Relaxed crystal structures

Te2BrCl (C2/m), relaxed in r2SCAN+D4:
{"group": "C2/m", "cell": {"a": 14.509, "b": 4.095, "c": 11.061, "beta": 128.13}, "sites": [["Te", "4i", 0.0764, 0, 0.3437], ["Te", "4i", 0.3016, 0, 0.6953], ["Br", "4i", 0.3444, 0, 0.3069], ["Cl", "4i", 0.0906, 0, 0.9261]]}

BiTeBr (P3m1), relaxed in r2SCAN+D4:
{"group": "P3m1", "cell": {"a": 4.295, "c": 6.683}, "sites": [["Bi", "1a", 0, 0, 0], ["Te", "1c", "2/3", "1/3", 0.2591], ["Br", "1b", "1/3", "2/3", 0.7205]]}

Hg2BrCl (I4mm), relaxed in r2SCAN+D4:
{"group": "I4mm", "cell": {"a": 4.581, "c": 11.118}, "sites": [["Hg", "2a", 0, 0, 0.117], ["Hg", "2a", 0, 0, 0.8859], ["Br", "2a", 0, 0, 0.3479], ["Cl", "2a", 0, 0, 0.6653]]}

Au2BrCl (I41md), relaxed in r2SCAN+D4:
{"group": "I4_1md", "cell": {"a": 6.923, "c": 8.859}, "sites": [["Au", "8b", 0, 0.2554, 0], ["Br", "4a", 0, 0, 0.1862], ["Cl", "4a", 0, 0, 0.5719]]}

IrTeBr (C2/m), relaxed in r2SCAN+D4:
{"group": "C2/m", "cell": {"a": 13.909, "b": 3.796, "c": 6.843, "beta": 121.59}, "sites": [["Ir", "4i", 0.2477, 0, 0.2519], ["Te", "4i", 0.3622, 0, 0.6959], ["Br", "4i", 0.1319, 0, 0.7976]]}

IrTeBr (Pmmn), relaxed in r2SCAN+D4:
{"group": "Pmmn", "origin": 2, "cell": {"a": 3.848, "b": 5.226, "c": 7.648}, "sites": [["Ir", "2b", 0.25, 0.75, 0.1494], ["Te", "2a", 0.25, 0.25, 0.0766], ["Br", "2a", 0.25, 0.25, 0.6231]]}

Au3TeBr (R3m), relaxed in r2SCAN+D4:
{"group": "R3m", "cell": {"a": 6.694, "c": 10.761}, "sites": [["Au", "9b", 0.4867, 0.5133, 0], ["Te", "3a", 0, 0, 0.8029], ["Br", "3a", 0, 0, 0.1628]]}

IrTeCl (C2/m), relaxed in r2SCAN+D4:
{"group": "C2/m", "cell": {"a": 13.38, "b": 3.744, "c": 6.708, "beta": 121.36}, "sites": [["Ir", "4i", 0.2473, 0, 0.2462], ["Te", "4i", 0.3666, 0, 0.697], ["Cl", "4i", 0.1369, 0, 0.8054]]}

IrTeCl (Pmn21), relaxed in r2SCAN+D4:
{"group": "Pmn2_1", "cell": {"a": 3.808, "b": 6.288, "c": 5.751}, "sites": [["Ir", "2a", 0, 0.7803, 0], ["Te", "2a", 0, 0.1306, 0.2193], ["Cl", "2a", 0, 0.3998, 0.7076]]}

Au4Br3Cl (Cmm2), relaxed in r2SCAN+D4:
{"group": "Cmm2", "cell": {"a": 5.979, "b": 5.949, "c": 12.22}, "sites": [["Au", "4d", 0.2494, 0, 0], ["Au", "4e", 0, 0.2494, 0.4867], ["Cl", "2a", 0, 0, 0.1489], ["Br", "2b", 0, 0.5, 0.8405], ["Br", "2a", 0, 0, 0.6488], ["Br", "2b", 0, 0.5, 0.3255]]}

Au4Br3Cl (Imm2), relaxed in r2SCAN+D4:
{"group": "Imm2", "cell": {"a": 6.946, "b": 7.028, "c": 8.998}, "sites": [["Au", "4d", 0, 0.2551, 0], ["Au", "4c", 0.2498, 0, 0.7564], ["Br", "2a", 0, 0, 0.1804], ["Cl", "2b", 0, 0.5, 0.8281], ["Br", "2b", 0, 0.5, 0.4442], ["Br", "2a", 0, 0, 0.5685]]}
